Relaxed crystal structures

Cs3NiO2(O2) (P21/c), relaxed in r2SCAN+U:
{"group": "P2_1/c", "cell": {"a": 21.336, "b": 4.389, "c": 8.761, "beta": 90.63}, "sites": [["Cs", "4e", 0.062, 0.25, 0.1267], ["Cs", "4e", 0.2522, 0.2499, 0.1319], ["Cs", "4e", 0.4094, 0.7189, 0.386], ["Ni", "4e", 0.1606, 0.7499, 0.8794], ["O", "4e", 0.0811, 0.7499, 0.8772], ["O", "4e", 0.2399, 0.7499, 0.3816], ["O", "4e", 0.3889, 0.2474, 0.1387], ["O", "4e", 0.4511, 0.2412, 0.6361]]}

Cs4Ni3O5(O2) (C2/m), relaxed in r2SCAN+U:
{"group": "C2/m", "cell": {"a": 11.744, "b": 5.485, "c": 20.396, "beta": 101.83}, "sites": [["Cs", "4i", 0.3471, 0, 0.0652], ["Cs", "4i", 0.7507, 0, 0.197], ["Cs", "4i", 0.4511, 0, 0.3186], ["Cs", "4i", 0.8204, 0, 0.4326], ["Ni", "4i", 0.028, 0, 0.0679], ["Ni", "4i", 0.0768, 0, 0.204], ["Ni", "4i", 0.126, 0, 0.3386], ["O", "4i", 0.1034, 0, 0.0005], ["O", "4i", 0.1563, 0, 0.138], ["O", "4i", 0.9488, 0, 0.1332], ["O", "4i", 0.2085, 0, 0.2717], ["O", "4i", 0.9978, 0, 0.2699], ["O", "4i", 0.2121, 0, 0.4263], ["O", "4i", 0.0852, 0, 0.4221]]}

Cs6Ni5O9(O2) (P-1), relaxed in r2SCAN+U:
{"group": "P-1", "cell": {"a": 6.507, "b": 6.001, "c": 30.113, "alpha": 91.5, "beta": 95.97, "gamma": 56.64}, "sites": [["Cs", "2i", 0.6952, 0.6576, 0.0444], ["Cs", "2i", 0.4141, 0.3062, 0.1325], ["Cs", "2i", 0.8065, 0.6169, 0.219], ["Cs", "2i", 0.5118, 0.2867, 0.3001], ["Cs", "2i", 0.9007, 0.5904, 0.3754], ["Cs", "2i", 0.6421, 0.1709, 0.4535], ["Ni", "2i", 0.0333, 0.9801, 0.0452], ["Ni", "2i", 0.0783, 0.9835, 0.1356], ["Ni", "2i", 0.1506, 0.9344, 0.2259], ["Ni", "2i", 0.1829, 0.9682, 0.315], ["Ni", "2i", 0.2522, 0.9124, 0.4003], ["O", "2i", 0.1819, 0.0092, 0.0014], ["O", "2i", 0.2465, 0.9737, 0.0917], ["O", "2i", 0.8728, 0.9746, 0.089], ["O", "2i", 0.2862, 0.9871, 0.182], ["O", "2i", 0.9213, 0.9708, 0.1792], ["O", "2i", 0.377, 0.9045, 0.2718], ["O", "2i", 0.0033, 0.9042, 0.2695], ["O", "2i", 0.3632, 0.0314, 0.3592], ["O", "2i", 0.9895, 0.0234, 0.3576], ["O", "2i", 0.4683, 0.7485, 0.4512], ["O", "2i", 0.2408, 0.7507, 0.4508]]}

Rb6Ni5O9(O2) (P-1), relaxed in r2SCAN+U:
{"group": "P-1", "cell": {"a": 6.35, "b": 5.172, "c": 30.433, "alpha": 92.28, "beta": 99, "gamma": 63.86}, "sites": [["Rb", "2i", 0.6641, 0.6803, 0.0459], ["Rb", "2i", 0.4571, 0.3012, 0.133], ["Rb", "2i", 0.782, 0.6618, 0.2245], ["Rb", "2i", 0.5545, 0.3012, 0.306], ["Rb", "2i", 0.9065, 0.6061, 0.3823], ["Rb", "2i", 0.6353, 0.1718, 0.4576], ["Ni", "2i", 0.0345, 0.9909, 0.0449], ["Ni", "2i", 0.088, 0.9901, 0.1347], ["Ni", "2i", 0.1535, 0.9736, 0.2247], ["Ni", "2i", 0.1914, 0.9947, 0.3147], ["Ni", "2i", 0.2642, 0.91, 0.4007], ["O", "2i", 0.2107, 0.9062, 0.9988], ["O", "2i", 0.2734, 0.9004, 0.0899], ["O", "2i", 0.8495, 1.0806, 0.0897], ["O", "2i", 0.3314, -0.1054, 0.1787], ["O", "2i", 0.9106, 0.0704, 0.1805], ["O", "2i", 0.3868, 0.9036, 0.2704], ["O", "2i", -0.0353, 1.0496, 0.2683], ["O", "2i", 0.4083, -0.003, 0.3599], ["O", "2i", 1.0013, 0.0468, 0.3576], ["O", "2i", 0.4591, 0.7566, 0.4543], ["O", "2i", 0.2258, 0.7549, 0.4511]]}

CsNiO2 (P1), relaxed in r2SCAN+U:
{"group": "P1", "cell": {"a": 6.624, "b": 5.905, "c": 12.9, "alpha": 78.56, "beta": 96.76, "gamma": 61.93}, "sites": [["Cs", "1a", 0.365, 0.3175, 0], ["Cs", "1a", 0.5023, 0.0352, 0.3978], ["Cs", "1a", 0.2951, 0.5784, 0.6131], ["Cs", "1a", 0.7155, 0.5494, 0.186], ["Cs", "1a", 0.6506, 0.8136, 0.7964], ["Ni", "1a", 1.0074, 0.0624, -0.0995], ["Ni", "1a", 1.0381, 0.9109, 0.1132], ["Ni", "1a", 0.9726, 0.2368, 0.6868], ["Ni", "1a", 1.0401, 0.8325, 0.3248], ["Ni", "1a", 0.9662, 0.3048, 0.4744], ["O", "1a", 0.2401, 0.8875, 0.0298], ["O", "1a", 0.8137, -0.0109, 0.1867], ["O", "1a", 0.1832, 1.1264, 0.8195], ["O", "1a", 0.8381, -0.0172, 0.9816], ["O", "1a", 0.2538, 0.8106, 0.2435], ["O", "1a", 1.0353, 0.5393, 0.3963], ["O", "1a", 0.1949, 0.1367, 0.6121], ["O", "1a", 0.7735, 0.2475, 0.7711], ["O", "1a", -0.0296, 1.0697, 0.4033], ["O", "1a", 0.7459, 0.4059, 0.5551]]}
